Relaxed surfaces of CsSeFO2 (Pnma)

Miller indices refer to the conventional cell with roughly a = 13.4 Å, b = 6.6 Å, c = 9.2 Å. A slab's termination, or an adsorbate's site, needn't be the most stable one. Unless it was free, the lattice is the bulk crystal's, which may come from another functional.

A (210) slab (24 Cs, 24 F, 48 O and 24 Se atoms), relaxed in r2SCAN:
120
Lattice="9.2103 0 0 0 18.805 0 0 0 30.6819" pbc="T T F"
O 2.373 1.957 8.404
O 2.301 6.658 8.421
O 2.232 11.36 8.404
O 2.304 16.06 8.421
Se 2.434 0.327 8.49
Se 2.225 5.027 8.5
Se 2.171 9.729 8.49
Se 2.38 14.429 8.5
F 4.286 0.117 8.722
F 0.373 4.825 8.721
F 0.319 9.519 8.722
F 4.232 14.227 8.721
O 2.611 9.356 10.04
O 1.994 18.758 10.04
O 2.653 4.645 10.051
O 1.952 14.047 10.051
Cs 4.634 2.447 10.701
Cs 0.1 2.491 10.658
Cs 4.57 7.14 10.708
Cs 0.038 7.208 10.664
Cs 9.181 11.85 10.701
Cs 4.506 11.893 10.658
Cs 0.035 16.543 10.708
Cs 4.567 16.61 10.664
O 6.981 0.184 11.191
O 6.897 4.888 11.187
O 6.835 9.587 11.191
O 6.919 14.29 11.187
Se 6.909 4.682 12.816
Se 6.886 9.382 12.819
Se 6.906 14.084 12.816
Se 6.929 18.785 12.819
F 0.42 0.03 12.939
O 2.333 1.904 12.901
F 0.413 4.727 12.871
O 2.317 6.606 12.907
F 4.186 9.432 12.939
O 2.273 11.307 12.901
F 4.192 14.13 12.871
O 2.288 16.008 12.907
F 5.02 0.233 13.045
F 8.795 9.635 13.045
Se 2.314 0.277 13.143
O 6.949 3.059 13.073
F 5.012 4.921 13.108
Se 2.303 4.98 13.15
O 6.877 7.759 13.077
Se 2.291 9.68 13.143
O 6.867 12.461 13.073
F 8.803 14.324 13.108
Se 2.303 14.382 13.15
O 6.938 17.161 13.077
O 2.366 0.057 14.77
O 2.296 4.761 14.778
O 2.239 9.459 14.77
O 2.309 14.164 14.778
Cs 0.023 2.498 15.338
Cs 4.629 2.511 15.332
Cs 9.187 7.217 15.344
Cs 4.582 11.9 15.338
Cs 9.186 11.913 15.332
Cs 4.629 16.62 15.344
Cs 4.581 7.204 15.35
Cs 0.024 16.606 15.35
O 6.971 0.256 15.912
O 6.915 4.954 15.904
O 6.844 9.658 15.912
O 6.901 14.356 15.904
Se 6.919 0.035 17.539
Se 6.908 4.735 17.532
Se 6.896 9.437 17.539
Se 6.908 14.138 17.532
F 0.415 0.08 17.637
O 2.333 1.956 17.604
F 4.198 4.794 17.574
O 2.261 6.656 17.609
F 4.19 9.482 17.637
O 2.272 11.358 17.604
F 0.407 14.196 17.574
O 2.344 16.059 17.609
F 5.025 0.283 17.743
F 8.791 9.685 17.743
O 6.893 3.109 17.775
F 8.798 4.988 17.81
O 6.878 7.811 17.781
O 6.922 12.511 17.775
F 5.018 14.39 17.81
O 6.938 17.213 17.781
Se 2.324 0.333 17.863
Se 2.301 5.033 17.866
Se 2.281 9.735 17.863
Se 2.304 14.435 17.866
O 2.376 0.128 19.491
O 2.314 4.827 19.495
O 2.23 9.531 19.491
O 2.291 14.229 19.495
Cs 9.172 2.507 20.018
Cs 4.64 2.574 19.973
Cs 9.111 7.224 20.024
Cs 4.576 7.267 19.981
Cs 4.643 11.909 20.018
Cs 9.176 11.977 19.973
Cs 4.705 16.627 20.024
Cs 0.029 16.67 19.981
O 6.599 0.359 20.642
O 6.558 5.07 20.631
O 7.217 9.762 20.642
O 7.258 14.473 20.631
F 8.891 0.196 21.96
F 8.837 4.89 21.961
F 4.924 9.598 21.96
F 4.979 14.292 21.961
Se 6.985 4.688 22.182
Se 6.776 9.388 22.191
Se 6.83 14.09 22.182
Se 7.039 18.791 22.191
O 6.909 3.057 22.261
O 6.837 7.758 22.278
O 6.906 12.459 22.261
O 6.978 17.16 22.278

A (010) slab (16 Cs, 16 F, 32 O and 16 Se atoms), relaxed in r2SCAN:
80
Lattice="9.2103 0 0 0 13.3705 0 0 0 28.9256" pbc="T T F"
O 6.939 3.463 8.393
O 2.345 6.559 8.393
O 6.876 10.148 8.393
O 2.26 13.244 8.393
Cs 4.59 1.675 9.546
Cs 9.201 1.674 9.535
Se 6.93 4.671 9.493
Se 2.329 5.356 9.498
Cs 0.015 8.36 9.546
Cs 4.615 8.359 9.535
Se 6.885 11.356 9.493
Se 2.276 12.041 9.498
F 4.214 4.999 9.594
F 8.817 5.014 9.587
F 0.391 11.685 9.594
F 4.999 11.7 9.587
O 6.795 3.939 10.961
O 2.205 6.096 10.961
O 7.02 10.624 10.961
O 2.4 12.782 10.961
O 6.886 0.563 11.4
O 2.276 2.783 11.404
O 6.929 7.249 11.4
O 2.329 9.468 11.404
F 4.205 1.541 12.782
Se 6.915 1.472 12.77
F 8.814 1.82 12.765
Se 2.306 1.872 12.773
Cs 4.567 5.018 12.84
Cs 9.175 5.013 12.837
F 0.4 8.226 12.782
Se 6.901 8.157 12.77
F 5.001 8.506 12.765
Se 2.299 8.558 12.773
Cs 0.038 11.703 12.84
Cs 4.641 11.698 12.837
O 6.913 0.416 14.028
O 2.281 2.925 14.033
O 6.903 7.101 14.028
O 2.324 9.611 14.033
O 6.886 3.76 14.892
O 2.308 6.269 14.897
O 6.929 10.445 14.892
O 2.297 12.954 14.897
Cs 4.57 1.672 16.089
Cs 9.172 1.668 16.086
F 8.811 5.144 16.143
Cs 0.036 8.358 16.089
Cs 4.643 8.353 16.086
F 5.005 11.829 16.143
Se 6.911 4.813 16.153
F 4.209 4.865 16.161
Se 2.31 5.214 16.156
Se 6.904 11.498 16.153
F 0.396 11.55 16.161
Se 2.296 11.899 16.156
O 6.881 3.902 17.521
O 2.281 6.122 17.526
O 6.934 10.587 17.521
O 2.324 12.807 17.526
O 6.81 0.589 17.964
O 2.19 2.746 17.965
O 7.005 7.274 17.964
O 2.415 9.431 17.965
F 4.212 1.671 19.338
F 8.819 1.686 19.331
F 0.394 8.356 19.338
F 4.997 8.371 19.331
Se 6.934 1.329 19.428
Se 2.325 2.015 19.432
Cs 4.595 5.012 19.391
Cs 9.195 5.011 19.38
Se 6.882 8.014 19.428
Se 2.28 8.7 19.432
Cs 0.01 11.697 19.391
Cs 4.62 11.696 19.38
O 6.95 0.126 20.533
O 2.334 3.222 20.532
O 6.865 6.812 20.533
O 2.271 9.908 20.532

A (301) slab (24 Cs, 24 F, 48 O and 24 Se atoms), relaxed in r2SCAN:
120
Lattice="6.6116 0 0 0 30.6959 0 0 0 29.0064" pbc="T T F"
Se 4.959 30.452 8.202
F 4.959 1.588 8.619
F 4.959 17.84 8.742
O 3.618 4.557 8.998
O 6.299 4.557 8.998
Cs 1.653 2.128 9.084
Cs 1.653 17.104 9.115
O 3.637 30.021 9.068
O 6.281 30.021 9.068
Se 1.653 9.698 9.18
F 1.653 11.592 9.234
Se 4.959 4.147 9.838
Se 4.959 19.327 9.889
O 0.332 14.443 9.975
O 2.974 14.443 9.975
O 0.333 9.439 10.112
O 2.973 9.439 10.112
Cs 4.959 11.868 10.063
Cs 4.959 27.05 10.143
F 1.653 27.341 10.201
Se 1.653 13.911 10.792
O 3.626 18.919 10.759
O 6.292 18.919 10.759
Cs 1.653 6.083 10.922
O 3.64 24.131 10.942
O 6.278 24.131 10.942
Cs 1.653 21.705 11.04
F 4.959 5.659 11.086
F 4.959 21.763 11.187
Se 1.653 28.934 11.191
Se 4.959 23.62 11.771
Cs 4.959 0.485 12.034
O 0.339 3.02 11.981
O 2.966 3.02 11.981
Se 4.959 8.114 12.139
F 1.653 15.35 12.09
Cs 4.959 15.821 12.058
O 0.335 28.585 12.121
O 2.971 28.585 12.121
F 1.653 0.736 12.41
F 4.959 9.986 12.671
Se 1.653 2.597 12.871
O 3.648 12.831 12.921
O 6.27 12.831 12.921
O 3.644 7.677 13.026
O 6.273 7.677 13.026
Cs 1.653 25.623 13
Cs 1.653 10.226 13.065
Se 1.653 17.879 13.098
F 4.959 26.036 13.092
F 1.653 19.761 13.476
Se 4.959 12.42 13.825
Cs 4.959 20.058 13.935
O 0.343 22.579 13.88
O 2.963 22.579 13.88
Cs 4.959 4.686 13.952
O 0.333 17.492 13.992
O 2.973 17.492 13.992
F 1.653 5.072 14.052
Se 4.959 27.581 14.224
Se 1.653 22.163 14.782
O 3.639 1.556 15.014
O 6.278 1.556 15.014
F 4.959 13.976 14.954
Cs 1.653 14.362 15.054
O 3.648 27.165 15.126
O 6.269 27.165 15.126
Cs 1.653 29.686 15.072
Se 1.653 6.628 15.181
F 4.959 29.983 15.531
Se 4.959 1.169 15.908
Cs 4.959 8.822 15.941
F 1.653 23.708 15.914
O 0.338 11.371 15.981
O 2.967 11.371 15.981
Cs 4.959 24.121 16.006
O 0.342 6.217 16.085
O 2.964 6.217 16.085
Se 4.959 16.451 16.135
F 1.653 9.062 16.336
F 4.959 18.312 16.596
Cs 1.653 3.227 16.948
F 4.959 3.698 16.917
Se 1.653 10.934 16.867
O 3.641 21.159 16.885
O 6.276 21.159 16.885
O 3.645 16.029 17.026
O 6.272 16.029 17.026
Cs 1.653 18.563 16.972
Se 1.653 26.124 17.235
Se 4.959 20.81 17.816
F 1.653 27.981 17.819
F 1.653 13.389 17.921
Cs 4.959 28.039 17.967
Cs 4.959 12.965 18.084
O 0.334 25.613 18.064
O 2.972 25.613 18.064
O 0.32 0.129 18.247
O 2.986 0.129 18.247
Se 4.959 5.137 18.214
F 4.959 22.403 18.806
Cs 1.653 7.18 18.943
O 3.639 9.609 18.895
O 6.279 9.609 18.895
Cs 1.653 22.693 18.863
O 3.638 4.605 19.031
O 6.28 4.605 19.031
Se 1.653 30.417 19.117
Se 1.653 14.901 19.168
F 4.959 7.456 19.772
Se 4.959 9.351 19.826
Cs 4.959 1.944 19.892
Cs 4.959 16.92 19.923
O 0.331 19.723 19.939
O 2.975 19.723 19.939
O 0.312 14.491 20.009
O 2.994 14.491 20.009
F 1.653 1.208 20.265
F 1.653 17.46 20.388
Se 1.653 19.292 20.804

A (001) slab (16 Cs, 16 F, 32 O and 16 Se atoms), relaxed in r2SCAN:
80
Lattice="6.6116 0 0 0 13.3705 0 0 0 34.8158" pbc="T T F"
Se 4.959 8.786 8.061
Se 1.653 12.184 8.337
O 0.339 13.134 8.537
O 2.967 13.134 8.537
O 3.634 9.596 8.559
O 6.284 9.596 8.559
F 4.959 7.444 9.451
F 1.653 11.448 10.177
Cs 4.959 11.839 10.444
Cs 1.653 8.394 10.493
Cs 1.653 1.584 10.699
Cs 4.959 4.837 10.719
F 1.653 5.037 10.878
F 4.959 1.816 10.991
O 3.648 7.109 12.691
O 6.269 7.109 12.691
Se 4.959 8.101 12.69
Se 1.653 4.802 12.776
O 0.34 10.444 12.823
O 2.966 10.444 12.823
Se 1.653 11.432 12.817
O 3.643 0.482 12.897
O 6.275 0.482 12.897
Se 4.959 1.466 12.864
O 0.339 3.815 12.854
O 2.967 3.815 12.854
F 4.959 8.498 14.549
F 1.653 11.817 14.723
Cs 1.653 8.36 15.051
Cs 4.959 11.703 15.059
Cs 1.653 1.656 15.166
Cs 4.959 4.987 15.167
F 1.653 4.878 15.489
F 4.959 1.538 15.591
Se 4.959 8.571 17.344
O 3.644 9.557 17.32
O 6.273 9.557 17.32
Se 1.653 5.235 17.39
O 0.339 6.221 17.399
O 2.967 6.221 17.399
Se 1.653 11.92 17.426
O 0.339 12.907 17.417
O 2.967 12.907 17.417
Se 4.959 1.886 17.472
O 3.644 2.872 17.496
O 6.273 2.872 17.496
F 4.959 8.224 19.224
F 1.653 11.564 19.327
Cs 4.959 11.672 19.649
Cs 1.653 8.341 19.65
Cs 1.653 1.675 19.764
Cs 4.959 5.018 19.757
F 1.653 5.132 20.092
F 4.959 1.812 20.266
O 3.643 7.167 21.919
O 6.275 7.167 21.919
O 0.34 3.759 21.993
O 2.966 3.759 21.993
Se 1.653 4.747 21.999
Se 4.959 8.152 21.952
O 0.339 10.5 21.962
O 2.967 10.5 21.962
Se 1.653 11.487 22.039
O 3.648 0.424 22.124
O 6.269 0.424 22.124
Se 4.959 1.415 22.126
F 4.959 8.501 23.825
F 1.653 11.722 23.938
Cs 1.653 8.27 24.117
Cs 4.959 11.522 24.097
Cs 1.653 1.709 24.323
Cs 4.959 5.154 24.372
F 1.653 4.763 24.639
F 4.959 0.759 25.365
O 3.634 2.911 26.256
O 6.284 2.911 26.256
O 0.339 6.448 26.279
O 2.967 6.448 26.279
Se 1.653 5.499 26.479
Se 4.959 2.101 26.755

A (100) slab (8 Cs, 8 F, 16 O and 8 Se atoms), relaxed in r2SCAN:
40
Lattice="6.6116 0 0 0 9.2103 0 0 0 28.8206" pbc="T T F"
O 3.619 6.837 8.264
O 6.298 6.837 8.264
F 4.959 0.432 9.194
Se 4.959 6.858 9.2
Cs 1.653 8.988 9.346
Cs 1.653 4.755 9.432
Se 4.959 2.292 9.515
F 4.959 4.95 9.679
O 3.627 2.314 10.477
O 6.291 2.314 10.477
O 0.344 6.946 11.6
O 2.962 6.946 11.6
F 1.653 4.239 12.571
Se 1.653 6.958 12.593
Cs 4.959 0.018 12.723
Cs 4.959 4.633 12.713
Se 1.653 2.343 12.921
F 1.653 8.85 12.937
O 0.337 2.323 13.904
O 2.969 2.323 13.904
O 3.643 6.928 14.916
O 6.274 6.928 14.916
F 4.959 4.245 15.884
Se 4.959 6.948 15.9
Cs 1.653 0.028 16.108
Cs 1.653 4.623 16.097
Se 4.959 2.353 16.228
F 4.959 8.844 16.249
O 3.65 2.341 17.221
O 6.268 2.341 17.221
O 0.321 6.919 18.344
O 2.985 6.919 18.344
F 1.653 0.344 19.142
Se 1.653 6.898 19.305
Cs 4.959 0.15 19.388
Cs 4.959 4.383 19.475
Se 1.653 2.253 19.621
F 1.653 5.037 19.626
O 0.313 2.232 20.557
O 2.992 2.232 20.557

A (010) slab (24 Cs, 24 F, 48 O and 24 Se atoms), relaxed in r2SCAN with the first 48 atoms held:
120
Lattice="9.2103 0 0 0 13.3705 0 0 0 35.5373" pbc="T T F"
O 6.914 0.466 14.124
O 2.295 2.878 14.124
O 6.901 7.151 14.124
O 2.31 9.563 14.124
O 6.9 3.808 14.802
O 2.309 6.219 14.802
O 6.915 10.493 14.802
O 2.296 12.905 14.802
Cs 4.604 1.661 16.116
Cs 9.209 1.684 16.116
Se 6.922 4.794 16.116
F 4.218 4.872 16.116
F 8.819 5.143 16.116
Se 2.324 5.232 16.116
Cs 0.001 8.346 16.116
Cs 4.606 8.37 16.116
Se 6.893 11.479 16.116
F 0.387 11.558 16.116
F 4.996 11.829 16.116
Se 2.281 11.918 16.116
O 6.9 3.808 17.43
O 2.309 6.219 17.43
O 6.915 10.493 17.43
O 2.296 12.905 17.43
O 6.914 0.466 18.108
O 2.295 2.878 18.107
O 6.901 7.151 18.108
O 2.31 9.563 18.107
F 4.214 1.542 19.422
Se 6.929 1.453 19.422
F 8.823 1.813 19.422
Se 2.317 1.891 19.422
Cs 4.604 5.001 19.422
Cs 9.209 5.024 19.422
Se 6.886 8.138 19.422
F 0.391 8.227 19.422
F 4.992 8.498 19.422
Se 2.288 8.576 19.422
Cs 0.001 11.686 19.422
Cs 4.606 11.709 19.422
O 6.914 0.466 20.735
O 2.295 2.878 20.736
O 6.901 7.151 20.735
O 2.31 9.563 20.736
O 6.9 3.808 21.413
O 2.309 6.219 21.413
O 6.915 10.493 21.413
O 2.296 12.905 21.413
O 6.947 3.454 8.383
O 2.35 6.577 8.384
O 6.868 10.139 8.383
O 2.255 13.262 8.384
Se 6.935 4.655 9.489
Se 2.336 5.376 9.491
Se 6.88 11.34 9.489
Se 2.27 12.061 9.491
Cs 4.599 1.668 9.598
Cs 9.204 1.678 9.596
F 4.22 5.017 9.593
F 8.821 5.007 9.591
Cs 0.006 8.353 9.598
Cs 4.612 8.363 9.596
F 0.385 11.702 9.593
F 4.995 11.693 9.591
O 6.8 3.911 10.95
O 7.015 10.596 10.95
O 2.207 6.121 10.951
O 2.398 12.806 10.951
O 6.894 0.529 11.486
O 2.289 2.818 11.486
O 6.921 7.215 11.486
O 2.316 9.503 11.486
F 4.214 1.531 12.826
Se 6.919 1.478 12.83
F 8.821 1.824 12.815
Se 2.314 1.867 12.828
Cs 4.576 5.019 12.828
Cs 9.182 5.015 12.828
F 0.391 8.216 12.826
Se 6.896 8.164 12.83
F 4.994 8.509 12.815
Se 2.291 8.552 12.828
Cs 0.029 11.704 12.828
Cs 4.634 11.7 12.828
Cs 4.576 1.671 22.71
Cs 9.181 1.666 22.709
Se 6.919 4.818 22.709
F 4.216 4.862 22.722
Se 2.314 5.207 22.708
F 8.82 5.155 22.712
Cs 0.029 8.356 22.71
Cs 4.635 8.351 22.709
F 0.389 11.547 22.722
Se 6.896 11.503 22.709
F 4.996 11.84 22.712
Se 2.291 11.892 22.708
O 6.894 3.867 24.052
O 2.289 6.156 24.051
O 6.921 10.553 24.052
O 2.316 12.841 24.051
O 6.813 0.564 24.586
O 2.195 2.774 24.587
O 7.003 7.25 24.586
O 2.41 9.46 24.587
F 4.216 1.678 25.946
F 8.826 1.669 25.944
Cs 4.599 5.007 25.942
Cs 9.204 5.017 25.939
F 0.389 8.363 25.946
F 4.99 8.354 25.944
Cs 0.006 11.693 25.942
Cs 4.611 11.703 25.939
Se 6.941 1.309 26.047
Se 2.33 2.031 26.048
Se 6.875 7.994 26.047
Se 2.275 8.716 26.048
O 6.956 0.108 27.153
O 2.342 3.232 27.154
O 6.86 6.794 27.153
O 2.263 9.917 27.154

A (210) slab (40 Cs, 40 F, 80 O and 40 Se atoms), relaxed in r2SCAN with the first 72 atoms held:
200
Lattice="9.2103 0 0 0 18.805 0 0 0 40.0838" pbc="T T F"
O 6.915 0.249 15.909
O 6.914 4.95 15.91
O 6.9 9.651 15.909
O 6.901 14.353 15.91
Se 6.893 0.026 17.537
Se 6.929 4.728 17.538
Se 6.922 9.428 17.537
Se 6.886 14.131 17.538
F 0.387 0.082 17.592
O 2.296 1.963 17.605
F 4.214 4.792 17.601
O 2.295 6.665 17.605
F 4.218 9.484 17.592
O 2.309 11.366 17.605
F 0.391 14.194 17.601
O 2.31 16.068 17.605
Se 2.281 0.338 17.845
F 4.996 0.274 17.782
O 6.914 3.102 17.778
Se 2.317 5.04 17.846
F 8.823 4.984 17.791
O 6.9 7.803 17.777
Se 2.324 9.74 17.845
F 8.819 9.677 17.782
O 6.901 12.505 17.778
Se 2.288 14.442 17.846
F 4.992 14.387 17.791
O 6.915 17.205 17.777
O 2.296 0.115 19.473
O 2.295 4.817 19.474
O 2.309 9.518 19.473
O 2.31 14.22 19.474
Cs 4.604 2.552 20.035
Cs 4.604 7.251 20.033
Cs 9.209 7.267 20.049
Cs 0.001 11.954 20.035
Cs 0.001 16.653 20.033
Cs 4.606 16.67 20.049
Cs 9.209 2.568 20.051
Cs 4.606 11.971 20.051
O 6.914 0.301 20.611
O 6.9 5.002 20.61
O 6.901 9.704 20.611
O 6.915 14.404 20.61
Se 6.929 0.079 22.239
Se 6.922 4.779 22.238
Se 6.886 9.481 22.239
Se 6.893 14.182 22.238
F 4.214 0.142 22.301
O 2.295 2.016 22.306
F 4.218 4.835 22.293
O 2.309 6.717 22.306
F 0.391 9.545 22.301
O 2.31 11.419 22.306
F 0.387 14.237 22.293
O 2.296 16.119 22.306
F 8.823 0.335 22.492
Se 2.317 0.391 22.547
O 6.9 3.154 22.478
F 8.819 5.027 22.483
Se 2.324 5.091 22.546
O 6.901 7.856 22.479
F 4.992 9.737 22.492
Se 2.288 9.793 22.547
O 6.915 12.556 22.478
F 4.996 14.43 22.483
Se 2.281 14.493 22.546
O 6.914 17.258 22.479
O 2.295 0.168 24.175
O 2.309 4.869 24.174
O 2.31 9.57 24.175
O 2.296 14.271 24.174
O 2.374 1.953 8.4
O 2.301 6.659 8.418
O 2.231 11.355 8.4
O 2.304 16.061 8.418
Se 2.434 0.322 8.488
Se 2.225 5.028 8.493
Se 2.171 9.725 8.488
Se 2.381 14.43 8.493
F 4.286 0.111 8.72
F 0.373 4.825 8.718
F 0.319 9.514 8.72
F 4.232 14.227 8.718
O 2.655 4.642 10.043
O 2.612 9.355 10.038
O 1.95 14.045 10.043
O 1.993 18.757 10.038
Cs 4.632 2.445 10.697
Cs 0.1 2.489 10.654
Cs 4.571 7.139 10.706
Cs 0.039 7.206 10.664
Cs 9.183 11.848 10.697
Cs 4.505 11.892 10.654
Cs 0.034 16.541 10.706
Cs 4.566 16.609 10.664
O 6.98 0.184 11.188
O 6.896 4.887 11.186
O 6.836 9.586 11.188
O 6.919 14.29 11.186
Se 6.908 4.68 12.814
Se 6.891 9.382 12.815
Se 6.907 14.082 12.814
Se 6.925 18.784 12.815
F 0.416 0.029 12.94
O 2.329 1.904 12.901
F 0.414 4.724 12.872
O 2.32 6.602 12.903
F 4.189 9.431 12.94
O 2.276 11.306 12.901
F 4.191 14.126 12.872
O 2.285 16.005 12.903
F 5.016 0.234 13.036
F 8.799 9.637 13.036
Se 2.31 0.277 13.143
O 6.946 3.056 13.07
F 5.012 4.922 13.108
Se 2.305 4.976 13.147
O 6.883 7.759 13.075
Se 2.295 9.68 13.143
O 6.87 12.459 13.07
F 8.804 14.325 13.108
Se 2.3 14.379 13.147
O 6.933 17.161 13.075
O 2.362 0.057 14.771
O 2.3 4.76 14.776
O 2.243 9.46 14.771
O 2.305 14.162 14.776
Cs 0.007 2.496 15.332
Cs 4.624 2.51 15.344
Cs 4.601 7.199 15.344
Cs 9.194 7.215 15.342
Cs 4.598 11.899 15.332
Cs 9.191 11.913 15.344
Cs 0.004 16.602 15.344
Cs 4.622 16.617 15.342
Cs 4.589 2.604 24.742
Cs 9.207 2.62 24.74
Cs 0.019 7.309 24.74
Cs 0.016 12.007 24.742
Cs 4.609 12.022 24.74
Cs 4.586 16.711 24.74
Cs 4.612 7.323 24.752
Cs 9.204 16.725 24.752
O 6.848 0.359 25.313
O 6.905 5.059 25.308
O 6.967 9.762 25.313
O 6.911 14.462 25.308
Se 6.9 0.139 26.94
Se 6.91 4.843 26.936
Se 6.915 9.542 26.94
Se 6.905 14.245 26.936
F 4.194 0.182 27.048
O 2.277 2.06 27.009
F 0.406 4.897 26.976
O 2.341 6.763 27.013
F 0.411 9.585 27.048
O 2.328 11.463 27.009
F 4.199 14.299 26.976
O 2.265 16.165 27.013
F 8.794 0.388 27.143
F 5.021 9.79 27.143
O 6.925 3.217 27.181
F 5.019 5.095 27.212
O 6.934 7.915 27.183
O 6.891 12.619 27.181
F 8.796 14.498 27.212
O 6.881 17.318 27.183
Se 2.286 0.437 27.268
Se 2.303 5.139 27.27
Se 2.319 9.84 27.268
Se 2.302 14.542 27.27
O 2.231 0.233 28.896
O 2.291 4.932 28.898
O 2.374 9.635 28.896
O 2.314 14.334 28.898
Cs 4.645 2.613 29.42
Cs 9.176 2.68 29.378
Cs 4.706 7.33 29.43
Cs 0.027 7.374 29.386
Cs 9.171 12.015 29.42
Cs 4.639 12.083 29.378
Cs 9.11 16.732 29.43
Cs 4.578 16.776 29.386
O 7.217 0.464 30.046
O 7.26 5.177 30.041
O 6.598 9.867 30.046
O 6.555 14.579 30.041
F 4.925 0.305 31.364
F 4.978 4.994 31.366
F 8.891 9.708 31.364
F 8.837 14.397 31.366
Se 6.776 0.094 31.596
Se 6.83 4.791 31.59
Se 7.039 9.497 31.596
Se 6.986 14.194 31.59
O 6.906 3.16 31.665
O 6.979 7.866 31.684
O 6.909 12.563 31.665
O 6.836 17.269 31.684

A (301) slab (40 Cs, 40 F, 80 O and 40 Se atoms), relaxed in r2SCAN with the first 80 atoms held:
200
Lattice="6.6116 0 0 0 30.6959 0 0 0 37.0301" pbc="T T F"
Se 1.653 22.186 14.817
O 3.645 1.654 14.925
O 6.273 1.654 14.925
F 4.959 13.989 14.951
Cs 1.653 14.392 15.013
Cs 1.653 29.742 15.014
O 3.645 27.142 15.084
O 6.273 27.142 15.084
Se 1.653 6.614 15.196
F 4.959 30.041 15.291
Se 4.959 1.205 15.803
O 0.339 11.388 15.923
O 2.967 11.388 15.923
Cs 4.959 8.791 16.02
F 1.653 23.734 15.966
Cs 4.959 24.137 16.019
O 0.339 6.205 16.094
O 2.967 6.205 16.094
Se 4.959 16.394 16.214
F 1.653 9.083 16.304
F 4.959 18.256 16.715
Se 1.653 10.945 16.805
O 3.645 21.134 16.924
O 6.273 21.134 16.924
Cs 1.653 3.201 16.999
Cs 1.653 18.547 16.998
F 4.959 3.605 17.052
O 3.645 15.951 17.096
O 6.273 15.951 17.096
Se 1.653 26.134 17.215
F 1.653 27.994 17.727
Se 4.959 20.724 17.822
O 0.339 0.197 17.934
O 2.967 0.197 17.934
Cs 4.959 12.947 18.005
Cs 4.959 28.293 18.004
F 1.653 13.35 18.067
O 0.339 25.684 18.093
O 2.967 25.684 18.093
Se 4.959 5.153 18.201
Se 1.653 30.476 18.829
O 3.645 9.945 18.937
O 6.273 9.945 18.937
Cs 1.653 7.337 19.026
F 4.959 22.28 18.963
Cs 1.653 22.683 19.025
O 3.645 4.736 19.096
O 6.273 4.736 19.096
Se 1.653 14.905 19.208
F 4.959 7.636 19.303
Se 4.959 9.495 19.815
O 0.339 19.678 19.934
O 2.967 19.678 19.934
F 1.653 1.329 19.978
Cs 4.959 1.732 20.031
Cs 4.959 17.082 20.032
O 0.339 14.495 20.106
O 2.967 14.495 20.106
Se 4.959 24.685 20.225
F 1.653 17.373 20.315
F 4.959 26.547 20.726
Se 1.653 19.235 20.816
O 3.645 29.425 20.936
O 6.273 29.425 20.936
Cs 1.653 11.492 21.011
Cs 1.653 26.838 21.01
F 4.959 11.895 21.064
O 3.645 24.242 21.107
O 6.273 24.242 21.107
Se 1.653 3.729 21.227
F 1.653 5.588 21.739
Se 4.959 29.015 21.834
O 0.339 8.488 21.946
O 2.967 8.488 21.946
Cs 4.959 5.887 22.016
Cs 4.959 21.237 22.017
O 0.339 3.279 22.105
O 2.967 3.279 22.105
F 1.653 21.64 22.079
Se 4.959 13.444 22.213
Se 4.959 30.488 8.17
F 4.959 1.609 8.666
F 4.959 17.851 8.788
O 3.62 4.609 9.002
O 6.298 4.609 9.002
O 3.637 30.023 9.016
O 6.281 30.023 9.016
Cs 1.653 2.155 9.075
Cs 1.653 17.132 9.128
Se 1.653 9.718 9.158
F 1.653 11.618 9.209
Se 4.959 4.19 9.842
Se 4.959 19.333 9.946
Cs 4.959 11.872 10.036
O 0.332 14.464 9.96
O 2.973 14.464 9.96
O 0.333 9.464 10.09
O 2.973 9.464 10.09
Cs 4.959 27.072 10.108
F 1.653 27.342 10.151
Se 1.653 13.927 10.773
O 3.627 18.916 10.814
O 6.291 18.916 10.814
Cs 1.653 6.088 10.941
O 3.639 24.103 10.932
O 6.279 24.103 10.932
F 4.959 5.695 11.111
Cs 1.653 21.709 11.072
Se 1.653 28.942 11.138
F 4.959 21.732 11.244
Se 4.959 23.623 11.776
O 0.342 3.062 11.945
O 2.964 3.062 11.945
Cs 4.959 0.511 12.003
Cs 4.959 15.831 12.043
F 1.653 15.369 12.083
O 0.336 28.592 12.068
O 2.97 28.592 12.068
Se 4.959 8.139 12.155
F 1.653 0.765 12.322
F 4.959 10.036 12.646
Se 1.653 2.62 12.831
O 3.648 12.861 12.901
O 6.27 12.861 12.901
Cs 1.653 10.221 13.025
Cs 1.653 25.665 12.969
F 4.959 26.012 13.045
O 3.644 7.726 13.051
O 6.273 7.726 13.051
Se 1.653 17.871 13.147
F 1.653 19.745 13.549
Se 4.959 12.431 13.795
Cs 4.959 20.053 13.942
O 0.341 22.593 13.917
O 2.965 22.593 13.917
Cs 4.959 4.661 13.976
O 0.335 17.471 14.039
O 2.971 17.471 14.039
F 1.653 5.073 14.054
Se 4.959 27.566 14.193
Se 1.653 8.064 22.837
O 3.64 18.158 22.991
O 6.277 18.158 22.991
F 4.959 30.556 22.976
Cs 1.653 0.273 23.054
O 3.647 13.036 23.113
O 6.271 13.036 23.113
Cs 1.653 15.576 23.088
Se 1.653 23.198 23.235
F 4.959 15.884 23.481
Se 4.959 17.758 23.884
F 1.653 9.618 23.985
Cs 4.959 25.408 24.005
O 0.338 27.904 23.979
O 2.968 27.904 23.979
Cs 4.959 9.964 24.061
O 0.342 22.769 24.129
O 2.964 22.769 24.129
Se 4.959 2.314 24.199
F 1.653 25.593 24.384
F 4.959 4.168 24.708
F 4.959 20.261 24.947
Se 1.653 27.491 24.875
Cs 1.653 4.422 25.027
O 3.641 7.037 24.962
O 6.276 7.037 24.962
Cs 1.653 19.799 24.987
O 3.648 1.871 25.085
O 6.27 1.871 25.085
Se 1.653 12.007 25.254
F 1.653 13.898 25.786
Se 4.959 6.687 25.892
F 1.653 29.934 25.919
Cs 4.959 13.92 25.958
O 0.333 11.527 26.098
O 2.973 11.527 26.098
Cs 4.959 29.542 26.089
O 0.321 16.713 26.216
O 2.985 16.713 26.216
Se 4.959 21.702 26.257
F 4.959 8.287 26.879
Cs 1.653 8.557 26.922
O 3.639 26.166 26.94
O 6.279 26.166 26.94
Cs 1.653 23.757 26.994
Se 1.653 16.296 27.084
O 3.638 21.165 27.07
O 6.279 21.165 27.07
Se 1.653 0.743 27.188
F 4.959 24.012 27.821
Cs 4.959 18.497 27.902
Se 4.959 25.911 27.872
O 0.314 0.325 28.028
O 2.992 0.325 28.028
Cs 4.959 2.778 27.955
O 0.331 5.606 28.014
O 2.975 5.606 28.014
F 1.653 17.778 28.242
F 1.653 3.324 28.365
Se 1.653 5.141 28.86
